Relaxed point defects in BiTa7O19 (P-6c2)

Each is one defect in a periodic cell, named by the atoms that it adds and removes. Nearby atoms may have rearranged, and its site needn't be the most stable one. Unless it was free, the lattice is the bulk crystal's, which may come from another functional.

One interstitial Sc atom (Bi6O114ScTa42, charge +3), loosely relaxed in r2SCAN:
163
Lattice="9.3392 5.392 0 0 10.784 0 0 0 20.0554" pbc="T T T"
O 1.654 3.78 1.116
O 2.121 10.306 1.114
O 5.571 12.856 1.118
O 5.182 4.84 1.165
O 2.531 7.477 1.158
O 8.788 7.454 1.162
O 4.719 9.264 1.158
O 8.335 10.243 1.152
O 7.822 14.616 1.161
O 0.007 0.006 2.703
O 3.122 5.389 2.705
O 6.223 10.773 2.694
Ta 1.952 3.807 3.039
Ta 1.972 10.568 3.036
Ta 5.467 12.592 3.044
Ta 5.118 5.265 3.138
O 0.782 5.818 3.095
O 7.003 5.852 3.085
Ta 2.245 7.183 3.124
O 4.705 7.194 3.088
Ta 8.452 7.193 3.131
O 0.766 8.525 3.089
O 7.008 8.54 3.083
Ta 5.096 9.129 3.135
Ta 8.203 10.602 3.132
O 7.738 12.572 3.102
Ta 8.211 14.543 3.126
O 1.652 1.787 3.195
O 3.859 3.077 3.193
O 3.881 11.269 3.184
O 0.015 3.583 3.348
O 3.103 8.977 3.349
O 6.231 3.598 3.356
O 2.127 3.76 5.015
O 4.809 5.158 5.02
O 2.479 6.956 5.011
O 8.707 6.97 5.011
O 5.187 9.442 5.014
O 7.914 10.544 5.019
O 1.913 10.728 5.014
O 5.315 12.448 5.019
Sc 3.118 12.575 5.017
O 8.302 14.843 5.016
O 0.017 3.599 6.679
O 3.121 8.975 6.678
O 6.225 14.377 6.683
O 1.611 1.781 6.832
O 3.836 3.041 6.84
O 3.873 11.265 6.846
Ta 5.142 5.282 6.897
O 0.798 5.829 6.94
O 7.017 5.856 6.94
Ta 2.274 7.182 6.899
O 4.699 7.198 6.945
Ta 8.482 7.2 6.891
O 7.011 8.529 6.949
O 0.796 8.557 6.932
Ta 5.116 9.135 6.896
Ta 8.219 10.626 6.91
O 7.775 12.581 6.933
Ta 8.213 14.542 6.901
Ta 1.953 3.806 6.994
Ta 1.961 10.545 6.989
Ta 5.445 12.592 6.991
O 0.002 0.003 7.341
O 3.136 5.381 7.319
O 6.23 10.785 7.336
O 1.656 3.782 8.914
O 5.188 4.845 8.866
O 2.538 7.478 8.871
O 8.792 7.458 8.87
O 4.724 9.265 8.87
O 8.342 10.249 8.877
O 2.13 10.31 8.916
O 5.575 12.857 8.916
O 7.826 14.62 8.873
Ta 6.241 3.617 10.043
Ta 3.137 8.964 10.042
Ta 9.323 8.979 10.046
Bi 0.007 0.02 10.133
Bi 3.143 5.382 10.14
Bi 6.215 10.77 10.143
O 0.569 2.043 11.174
O 4.609 3.882 11.172
O 1.041 4.85 11.162
O 7.264 4.891 11.161
O 3.727 7.442 11.164
O 1.514 9.245 11.162
O 7.707 9.227 11.162
O 4.18 10.245 11.172
O 6.804 12.855 11.163
O 3.118 5.392 12.68
O 0.009 10.778 12.677
O 6.236 10.783 12.676
O 2.347 3.127 13.112
O 5.473 5.868 13.121
O 1.541 7.185 13.101
O 7.774 7.185 13.124
O 5.465 8.522 13.127
O 2.361 11.256 13.109
O 8.579 11.253 13.101
O 4.663 12.58 13.109
O 8.571 13.916 13.104
Ta 0.884 1.795 13.174
Ta 4.238 3.721 13.173
Ta 1.118 5.244 13.167
Ta 7.351 5.245 13.176
Ta 4.002 7.188 13.176
Ta 1.129 9.109 13.164
Ta 7.354 9.114 13.177
Ta 4.235 10.636 13.175
Ta 7.107 12.585 13.169
O 0.007 3.591 13.371
O 6.231 3.598 13.371
O 3.124 8.983 13.371
O 0.632 1.549 15.043
O 4.151 4.066 15.043
O 1.44 5.16 15.043
O 7.69 5.151 15.044
O 3.737 6.942 15.042
O 1.047 9.44 15.041
O 7.272 9.465 15.043
O 4.577 10.552 15.043
O 6.87 12.352 15.044
O 0.003 3.591 16.716
O 6.23 3.598 16.716
O 3.123 8.985 16.711
Ta 0.882 1.797 16.912
Ta 4.236 3.721 16.912
Ta 1.117 5.244 16.918
Ta 7.346 5.246 16.909
Ta 3.995 7.188 16.907
Ta 1.129 9.113 16.917
Ta 7.349 9.112 16.91
Ta 4.234 10.637 16.912
Ta 7.11 12.586 16.921
O 2.344 3.128 16.974
O 5.468 5.868 16.962
O 1.547 7.187 16.982
O 7.768 7.186 16.962
O 5.46 8.523 16.961
O 2.356 11.253 16.976
O 8.582 11.257 16.986
O 4.656 12.58 16.976
O 8.572 13.917 16.982
O 3.115 5.391 17.408
O 0.005 10.78 17.409
O 6.235 10.785 17.41
O 0.565 2.042 18.913
O 4.607 3.882 18.914
O 1.037 4.851 18.925
O 7.26 4.892 18.926
O 3.725 7.443 18.921
O 1.514 9.249 18.92
O 7.705 9.228 18.923
O 4.176 10.246 18.913
O 6.804 12.857 18.924
Bi 0.006 0.021 19.942
Bi 3.141 5.378 19.946
Bi 6.213 10.767 19.948
Ta 6.238 3.617 20.043
Ta 3.134 8.962 20.04
Ta 9.321 8.982 20.043

One interstitial Sc atom (Bi6O114ScTa42, charge +1), loosely relaxed in r2SCAN:
163
Lattice="9.3392 5.392 0 0 10.784 0 0 0 20.0554" pbc="T T T"
O 1.642 3.81 1.079
O 2.521 7.452 1.139
O 8.766 7.454 1.145
O 4.735 9.218 1.119
O 2.102 10.27 1.103
O 8.332 10.253 1.132
O 5.592 12.862 1.088
O 5.187 4.866 1.156
O 7.829 14.631 1.151
O 6.244 10.787 2.605
O 3.14 5.375 2.701
O 9.318 5.388 2.707
O 0.769 5.857 3.05
O 1.602 1.76 3.104
Ta 1.966 3.789 3.058
Ta 5.145 5.324 3.13
O 7.001 5.894 3.082
Ta 2.255 7.176 3.125
O 4.692 7.223 3.08
Ta 8.474 7.214 3.127
O 0.781 8.554 3.106
O 7.01 8.564 3.091
Ta 5.084 9.188 3.124
Ta 1.954 10.567 3.051
Ta 8.214 10.622 3.119
O 3.92 11.167 3.069
Ta 5.421 12.587 3.059
O 7.768 12.58 3.105
Ta 8.2 14.525 3.128
O 3.815 2.988 3.152
O 0.018 3.597 3.335
O 6.205 3.608 3.331
O 3.102 8.96 3.349
Sc 3.119 1.964 5.012
O 2.1 3.875 5.011
O 4.812 5.166 5.013
O 2.457 6.924 5.011
O 8.721 6.981 5.011
O 5.196 9.451 5.011
O 7.919 10.566 5.011
O 1.982 10.775 5.012
O 5.335 12.403 5.012
O 8.272 14.848 5.012
O 0.017 3.598 6.686
O 6.205 3.609 6.692
O 3.103 8.959 6.675
O 1.593 1.761 6.921
O 3.811 2.986 6.872
Ta 5.148 5.328 6.896
O 7.002 5.898 6.941
Ta 2.256 7.175 6.896
O 4.696 7.225 6.943
Ta 8.48 7.213 6.896
O 0.782 8.552 6.917
O 7.014 8.57 6.933
Ta 5.086 9.19 6.899
Ta 8.212 10.62 6.903
O 7.77 12.58 6.919
Ta 8.2 14.523 6.896
Ta 1.964 3.793 6.965
O 0.771 5.852 6.972
Ta 1.955 10.568 6.972
O 3.917 11.169 6.951
Ta 5.42 12.591 6.965
O 3.142 5.376 7.319
O 9.319 5.385 7.319
O 6.242 10.789 7.418
O 1.641 3.815 8.944
O 5.187 4.869 8.868
O 2.523 7.451 8.884
O 8.767 7.455 8.879
O 4.735 9.22 8.903
O 2.104 10.271 8.921
O 8.333 10.256 8.893
O 5.591 12.862 8.936
O 7.826 14.632 8.872
Ta 0 3.594 10.034
Ta 6.227 3.6 10.03
Ta 3.125 8.966 10.037
Bi 3.122 5.38 10.092
Bi 9.332 5.404 10.119
Bi 6.223 10.767 10.077
O 0.567 2.042 11.176
O 4.608 3.877 11.172
O 1.029 4.863 11.179
O 7.265 4.886 11.164
O 3.704 7.44 11.173
O 1.493 9.234 11.172
O 7.709 9.238 11.169
O 4.154 10.248 11.171
O 6.817 12.859 11.17
O 3.111 5.39 12.694
O 0.001 10.78 12.682
O 6.227 10.785 12.691
O 2.342 3.124 13.108
O 5.466 5.871 13.115
O 1.535 7.185 13.113
O 7.763 7.186 13.118
O 5.454 8.525 13.118
O 2.351 11.254 13.108
O 8.573 11.256 13.111
O 4.654 12.58 13.102
O 8.566 13.916 13.113
Ta 0.876 1.796 13.166
Ta 4.232 3.723 13.164
Ta 1.111 5.245 13.165
Ta 7.342 5.246 13.167
Ta 3.989 7.188 13.168
Ta 1.121 9.112 13.164
Ta 7.347 9.118 13.165
Ta 4.231 10.632 13.164
Ta 7.097 12.585 13.161
O 0 3.591 13.377
O 6.224 3.599 13.371
O 3.115 8.983 13.375
O 0.625 1.551 15.039
O 4.151 4.057 15.039
O 1.446 5.15 15.04
O 7.678 5.155 15.039
O 3.736 6.945 15.039
O 1.042 9.452 15.038
O 7.266 9.458 15.039
O 4.558 10.554 15.039
O 6.854 12.357 15.039
O 0.001 3.593 16.704
O 6.224 3.6 16.708
O 3.116 8.983 16.702
Ta 0.876 1.798 16.911
Ta 4.231 3.723 16.914
Ta 1.112 5.248 16.912
Ta 7.343 5.246 16.911
Ta 3.991 7.188 16.91
Ta 1.122 9.115 16.914
Ta 7.348 9.119 16.913
Ta 4.231 10.633 16.915
Ta 7.098 12.587 16.917
O 2.343 3.123 16.971
O 5.467 5.873 16.962
O 1.535 7.188 16.966
O 7.765 7.188 16.96
O 5.454 8.527 16.962
O 2.351 11.253 16.969
O 8.574 11.259 16.967
O 4.653 12.58 16.976
O 8.566 13.92 16.966
O 3.112 5.391 17.387
O 0.001 10.782 17.395
O 6.228 10.787 17.387
O 0.567 2.043 18.902
O 4.609 3.879 18.906
O 1.031 4.865 18.901
O 7.265 4.888 18.915
O 3.706 7.442 18.906
O 1.494 9.238 18.906
O 7.711 9.242 18.908
O 4.154 10.251 18.907
O 6.818 12.86 18.909
Ta 0.001 3.593 20.044
Bi 3.121 5.381 19.983
Bi 9.332 5.403 19.962
Ta 3.127 8.965 20.041
Bi 6.225 10.767 19.999
Ta 6.227 3.602 20.05

One interstitial Sc atom (Bi6O114ScTa42, charge -1), loosely relaxed in r2SCAN:
163
Lattice="9.3392 5.392 0 0 10.784 0 0 0 20.0554" pbc="T T T"
O 1.641 3.81 1.075
O 5.194 4.88 1.141
O 2.53 7.448 1.13
O 8.757 7.455 1.127
O 4.75 9.225 1.098
O 2.091 10.262 1.081
O 8.325 10.265 1.104
O 5.592 12.853 1.07
O 7.838 14.633 1.126
O 6.241 10.789 2.613
O 3.142 5.385 2.692
O 9.322 5.391 2.673
O 0.771 5.847 3.045
O 3.917 11.168 3.049
O 1.593 1.768 3.121
O 3.808 2.994 3.146
Ta 1.961 3.801 3.062
Ta 5.149 5.332 3.131
O 7.014 5.885 3.094
Ta 2.237 7.176 3.125
O 4.717 7.228 3.078
Ta 8.485 7.213 3.126
O 0.77 8.542 3.089
O 7.015 8.569 3.087
Ta 5.081 9.193 3.122
Ta 1.962 10.57 3.063
Ta 8.206 10.621 3.119
Ta 5.409 12.589 3.064
O 7.769 12.588 3.082
Ta 8.193 14.529 3.125
O 0.013 3.602 3.332
O 6.202 3.611 3.308
O 3.106 8.954 3.333
Sc 3.061 1.954 5.011
O 2.095 3.893 5.011
O 4.83 5.167 5.013
O 2.45 6.929 5.012
O 8.709 6.965 5.01
O 5.195 9.446 5.011
O 7.941 10.607 5.011
O 1.93 10.724 5.013
O 5.312 12.414 5.012
O 8.283 14.818 5.012
O 0.014 3.603 6.689
O 6.201 3.613 6.717
O 3.106 8.954 6.692
O 1.587 1.769 6.9
O 3.805 2.99 6.878
Ta 5.154 5.338 6.896
O 7.018 5.89 6.93
Ta 2.236 7.176 6.897
O 4.723 7.232 6.944
Ta 8.493 7.212 6.895
O 0.769 8.537 6.935
O 7.02 8.576 6.936
Ta 5.083 9.195 6.9
Ta 8.204 10.618 6.903
O 7.769 12.587 6.941
Ta 8.194 14.526 6.9
Ta 1.961 3.805 6.959
O 0.773 5.843 6.977
Ta 1.964 10.571 6.962
O 3.915 11.17 6.974
Ta 5.408 12.592 6.959
O 3.145 5.386 7.329
O 9.323 5.389 7.352
O 6.24 10.792 7.41
O 1.64 3.814 8.947
O 5.195 4.883 8.882
O 2.534 7.447 8.893
O 8.76 7.457 8.896
O 4.75 9.229 8.925
O 2.093 10.264 8.944
O 8.327 10.27 8.92
O 7.837 14.634 8.897
O 5.592 12.854 8.954
Ta 0 3.6 10.037
Ta 6.225 3.596 10.031
Ta 3.118 8.972 10.035
Bi 6.222 10.766 10.048
Bi 3.13 5.391 10.068
Bi 9.334 5.402 10.071
O 0.577 2.047 11.18
O 4.604 3.871 11.175
O 1.03 4.872 11.183
O 7.26 4.886 11.171
O 3.709 7.433 11.176
O 1.492 9.223 11.182
O 7.707 9.227 11.179
O 4.149 10.25 11.183
O 6.827 12.864 11.18
O 3.112 5.388 12.704
O 0.003 10.779 12.698
O 6.228 10.783 12.703
O 2.341 3.127 13.111
O 5.464 5.863 13.118
O 1.541 7.183 13.121
O 7.765 7.181 13.124
O 5.456 8.516 13.121
O 2.352 11.255 13.111
O 8.579 11.261 13.113
O 4.651 12.58 13.104
O 8.568 13.917 13.12
Ta 0.874 1.795 13.162
Ta 4.234 3.726 13.163
Ta 1.116 5.24 13.164
Ta 7.346 5.238 13.164
Ta 3.987 7.185 13.165
Ta 1.123 9.114 13.162
Ta 7.344 9.112 13.163
Ta 4.231 10.634 13.161
Ta 7.1 12.581 13.16
O 6.225 3.595 13.374
O 3.118 8.983 13.378
O 9.338 8.983 13.375
O 0.631 1.563 15.039
O 4.151 4.055 15.039
O 1.446 5.145 15.04
O 7.676 5.149 15.039
O 3.74 6.948 15.04
O 1.046 9.455 15.039
O 7.27 9.458 15.039
O 4.558 10.549 15.039
O 6.856 12.36 15.039
O -0.001 3.593 16.704
O 6.225 3.595 16.705
O 3.119 8.983 16.701
Ta 0.873 1.796 16.916
Ta 4.234 3.725 16.915
Ta 1.116 5.242 16.915
Ta 7.347 5.238 16.915
Ta 3.988 7.185 16.913
Ta 1.125 9.116 16.915
Ta 7.345 9.113 16.914
Ta 4.232 10.635 16.917
Ta 7.102 12.582 16.92
O 2.342 3.127 16.968
O 5.465 5.865 16.96
O 1.541 7.185 16.958
O 7.766 7.182 16.954
O 5.457 8.517 16.959
O 2.352 11.254 16.967
O 8.58 11.263 16.965
O 4.65 12.58 16.975
O 8.568 13.92 16.959
O 3.112 5.389 17.376
O 0.003 10.78 17.38
O 6.229 10.784 17.374
O 0.578 2.048 18.898
O 4.605 3.874 18.903
O 1.029 4.874 18.896
O 7.26 4.887 18.908
O 3.712 7.434 18.903
O 1.493 9.226 18.895
O 7.708 9.229 18.898
O 4.149 10.252 18.896
O 6.828 12.864 18.899
Ta 0 3.599 20.041
Ta 6.225 3.597 20.05
Bi 3.131 5.389 20.01
Bi 9.334 5.401 20.008
Ta 3.118 8.971 20.043
Bi 6.222 10.766 20.029

One interstitial Sc atom (Bi6O114ScTa42, atomic moments summing to 0.8 μB), loosely relaxed in r2SCAN:
163
Lattice="9.3392 5.392 0 0 10.784 0 0 0 20.0554" pbc="T T T"
O 1.64 3.813 1.077
O 5.19 4.874 1.148
O 2.527 7.447 1.133
O 8.762 7.456 1.133
O 4.742 9.221 1.108
O 2.093 10.261 1.088
O 8.33 10.26 1.116
O 5.592 12.857 1.075
O 7.834 14.632 1.137
O 6.242 10.788 2.603
O 3.143 5.381 2.698
O 9.317 5.388 2.688
O 0.772 5.85 3.049
O 1.589 1.765 3.11
Ta 1.965 3.796 3.06
Ta 5.151 5.331 3.129
O 7.007 5.895 3.085
Ta 2.247 7.178 3.125
O 4.703 7.228 3.077
Ta 8.486 7.215 3.126
O 0.774 8.544 3.096
O 7.015 8.571 3.088
Ta 5.081 9.194 3.123
Ta 1.958 10.572 3.06
Ta 8.21 10.621 3.119
O 3.92 11.168 3.061
Ta 5.415 12.588 3.063
O 7.767 12.583 3.092
Ta 8.198 14.526 3.126
O 3.809 2.988 3.151
O 0.016 3.601 3.335
O 6.204 3.611 3.314
O 3.104 8.958 3.338
Sc 3.092 1.949 5.011
O 2.099 3.879 5.011
O 4.827 5.171 5.012
O 2.456 6.929 5.011
O 8.712 6.974 5.011
O 5.196 9.446 5.011
O 7.93 10.587 5.011
O 1.942 10.743 5.012
O 5.327 12.411 5.012
O 8.276 14.834 5.012
O 0.017 3.602 6.687
O 6.203 3.612 6.71
O 3.104 8.958 6.685
O 1.584 1.766 6.912
O 3.806 2.985 6.873
Ta 5.155 5.334 6.896
O 7.009 5.898 6.937
Ta 2.247 7.177 6.898
O 4.706 7.23 6.945
Ta 8.491 7.214 6.896
O 0.774 8.543 6.929
O 7.019 8.576 6.935
Ta 5.082 9.195 6.9
Ta 8.209 10.619 6.904
O 7.769 12.582 6.93
Ta 8.198 14.524 6.898
Ta 1.966 3.798 6.963
O 0.773 5.848 6.973
Ta 1.959 10.571 6.964
O 3.92 11.169 6.962
Ta 5.413 12.589 6.961
O 3.145 5.381 7.325
O 9.318 5.387 7.335
O 6.242 10.79 7.42
O 1.64 3.815 8.945
O 5.192 4.878 8.877
O 2.529 7.448 8.89
O 8.764 7.457 8.889
O 4.741 9.224 8.915
O 2.095 10.264 8.937
O 8.332 10.264 8.908
O 5.593 12.858 8.948
O 7.833 14.633 8.886
Ta 0 3.596 10.036
Ta 6.226 3.598 10.029
Ta 3.12 8.971 10.035
Bi 3.125 5.387 10.081
Bi 9.337 5.4 10.096
Bi 6.22 10.768 10.062
O 0.573 2.044 11.181
O 4.606 3.875 11.177
O 1.031 4.866 11.183
O 7.263 4.885 11.17
O 3.704 7.438 11.178
O 1.491 9.229 11.182
O 7.71 9.232 11.176
O 4.15 10.249 11.179
O 6.822 12.861 11.177
O 3.112 5.389 12.701
O 0.002 10.78 12.692
O 6.228 10.784 12.697
O 2.344 3.123 13.112
O 5.466 5.87 13.118
O 1.535 7.184 13.12
O 7.763 7.185 13.123
O 5.455 8.524 13.12
O 2.352 11.254 13.112
O 8.574 11.256 13.113
O 4.654 12.579 13.105
O 8.566 13.915 13.119
Ta 0.876 1.794 13.165
Ta 4.233 3.723 13.163
Ta 1.113 5.243 13.166
Ta 7.344 5.244 13.166
Ta 3.989 7.187 13.167
Ta 1.121 9.112 13.164
Ta 7.347 9.117 13.163
Ta 4.232 10.631 13.163
Ta 7.097 12.583 13.161
O 0.001 3.591 13.377
O 6.225 3.598 13.373
O 3.116 8.982 13.379
O 0.626 1.554 15.039
O 4.154 4.057 15.039
O 1.447 5.146 15.04
O 7.677 5.151 15.039
O 3.736 6.945 15.039
O 1.044 9.457 15.039
O 7.269 9.459 15.039
O 4.559 10.55 15.039
O 6.853 12.357 15.04
O 0.002 3.592 16.702
O 6.224 3.599 16.705
O 3.116 8.982 16.699
Ta 0.875 1.795 16.913
Ta 4.232 3.722 16.915
Ta 1.113 5.246 16.913
Ta 7.345 5.244 16.913
Ta 3.991 7.187 16.911
Ta 1.122 9.115 16.914
Ta 7.348 9.118 16.914
Ta 4.232 10.631 16.916
Ta 7.098 12.585 16.918
O 2.344 3.122 16.968
O 5.468 5.872 16.96
O 1.534 7.186 16.958
O 7.765 7.186 16.956
O 5.455 8.525 16.959
O 2.352 11.253 16.966
O 8.575 11.258 16.965
O 4.654 12.579 16.974
O 8.566 13.918 16.96
O 3.112 5.39 17.377
O 0.002 10.781 17.387
O 6.228 10.785 17.381
O 0.574 2.045 18.898
O 4.608 3.878 18.901
O 1.031 4.869 18.896
O 7.262 4.886 18.909
O 3.705 7.438 18.9
O 1.493 9.231 18.897
O 7.711 9.235 18.902
O 4.15 10.251 18.9
O 6.824 12.862 18.902
Ta 0.001 3.596 20.042
Ta 6.226 3.599 20.05
Bi 3.125 5.387 19.996
Bi 9.336 5.4 19.983
Ta 3.12 8.971 20.043
Bi 6.221 10.769 20.015

One interstitial Sc atom (Bi6O114ScTa42, charge +2, atomic moments summing to 0.8 μB), loosely relaxed in r2SCAN:
163
Lattice="9.3392 5.392 0 0 10.784 0 0 0 20.0554" pbc="T T T"
O 1.65 3.791 1.108
O 8.339 10.248 1.148
O 2.112 10.294 1.099
O 5.584 12.857 1.105
O 7.832 14.625 1.147
O 5.185 4.848 1.157
O 2.534 7.471 1.15
O 8.784 7.455 1.155
O 4.725 9.258 1.152
O 0.001 0.004 2.699
O 3.124 5.387 2.7
O 6.226 10.771 2.685
Ta 1.951 3.8 3.044
Ta 5.453 12.584 3.049
Ta 5.121 5.262 3.136
O 0.787 5.819 3.099
O 7.002 5.856 3.085
Ta 2.247 7.183 3.126
O 4.704 7.193 3.086
Ta 8.459 7.191 3.132
O 0.77 8.524 3.083
O 7.009 8.537 3.086
Ta 5.099 9.129 3.133
Ta 1.97 10.568 3.05
Ta 8.207 10.609 3.129
O 7.753 12.573 3.092
Ta 8.212 14.539 3.125
O 1.64 1.791 3.18
O 3.858 3.076 3.191
O 3.886 11.271 3.164
O 0.011 3.586 3.349
O 6.231 3.597 3.339
O 3.11 8.976 3.347
O 2.129 3.759 5.016
O 4.82 5.159 5.02
O 2.479 6.95 5.013
O 8.705 6.966 5.012
O 5.19 9.444 5.014
O 7.919 10.554 5.018
O 1.885 10.71 5.014
Sc 3.104 12.547 5.016
O 5.324 12.453 5.017
O 8.303 14.832 5.016
O 0.012 3.6 6.679
O 6.226 3.595 6.7
O 3.123 8.974 6.681
O 1.606 1.787 6.849
O 3.837 3.045 6.842
Ta 5.141 5.279 6.9
O 0.797 5.829 6.937
O 7.014 5.859 6.942
Ta 2.267 7.183 6.9
O 4.701 7.197 6.948
Ta 8.484 7.197 6.893
O 0.79 8.547 6.941
O 7.011 8.529 6.946
Ta 5.113 9.135 6.898
Ta 8.218 10.628 6.909
O 3.879 11.266 6.866
O 7.779 12.582 6.942
Ta 8.212 14.541 6.903
Ta 1.952 3.8 6.988
Ta 1.963 10.551 6.975
Ta 5.437 12.585 6.985
O 3.134 5.382 7.324
O 9.337 5.395 7.342
O 6.231 10.78 7.342
O 1.651 3.795 8.922
O 5.189 4.854 8.875
O 2.54 7.471 8.879
O 8.787 7.459 8.877
O 4.729 9.262 8.877
O 2.116 10.297 8.931
O 8.342 10.253 8.883
O 5.587 12.857 8.928
O 7.834 14.627 8.886
Ta 6.24 3.612 10.04
Ta 3.128 8.971 10.035
Ta 9.326 8.982 10.043
Bi 0.01 0.014 10.114
Bi 3.141 5.389 10.128
Bi 6.211 10.772 10.128
O 0.572 2.046 11.177
O 4.609 3.882 11.176
O 1.04 4.855 11.169
O 7.264 4.886 11.169
O 3.722 7.444 11.171
O 1.51 9.24 11.173
O 7.708 9.23 11.166
O 4.179 10.248 11.175
O 6.808 12.856 11.171
O 3.117 5.392 12.686
O 0.009 10.779 12.684
O 6.235 10.784 12.682
O 2.347 3.127 13.114
O 5.473 5.87 13.123
O 1.54 7.185 13.109
O 7.773 7.186 13.124
O 5.464 8.523 13.128
O 2.361 11.258 13.111
O 8.579 11.253 13.105
O 4.662 12.581 13.111
O 8.571 13.915 13.111
Ta 0.882 1.795 13.171
Ta 4.238 3.722 13.171
Ta 1.118 5.244 13.167
Ta 7.351 5.245 13.173
Ta 4.001 7.189 13.173
Ta 1.128 9.109 13.165
Ta 7.354 9.116 13.174
Ta 4.235 10.635 13.172
Ta 7.106 12.586 13.168
O 0.006 3.591 13.374
O 6.231 3.599 13.376
O 3.123 8.984 13.375
O 0.632 1.553 15.043
O 4.152 4.066 15.043
O 1.442 5.156 15.043
O 7.688 5.151 15.043
O 3.737 6.944 15.042
O 1.048 9.445 15.041
O 7.273 9.464 15.043
O 4.575 10.551 15.043
O 6.867 12.35 15.044
O 0.004 3.592 16.713
O 6.231 3.597 16.71
O 3.123 8.985 16.708
Ta 0.881 1.797 16.914
Ta 4.238 3.722 16.913
Ta 1.117 5.244 16.918
Ta 7.347 5.245 16.912
Ta 3.995 7.189 16.911
Ta 1.128 9.113 16.916
Ta 7.35 9.113 16.913
Ta 4.235 10.636 16.915
Ta 7.109 12.586 16.921
O 2.345 3.128 16.972
O 5.469 5.868 16.961
O 1.546 7.186 16.975
O 7.769 7.186 16.962
O 5.461 8.523 16.959
O 2.357 11.255 16.973
O 8.582 11.258 16.981
O 4.656 12.581 16.975
O 8.573 13.916 16.975
O 3.116 5.391 17.4
O 0.006 10.78 17.402
O 6.235 10.785 17.403
O 0.571 2.045 18.909
O 4.609 3.883 18.909
O 1.037 4.855 18.918
O 7.262 4.887 18.917
O 3.721 7.444 18.915
O 1.51 9.243 18.91
O 7.707 9.232 18.919
O 4.177 10.249 18.91
O 6.808 12.856 18.916
Bi 0.01 0.014 19.964
Ta 6.237 3.612 20.047
Bi 3.141 5.386 19.961
Ta 3.126 8.969 20.047
Ta 9.325 8.983 20.045
Bi 6.211 10.771 19.964
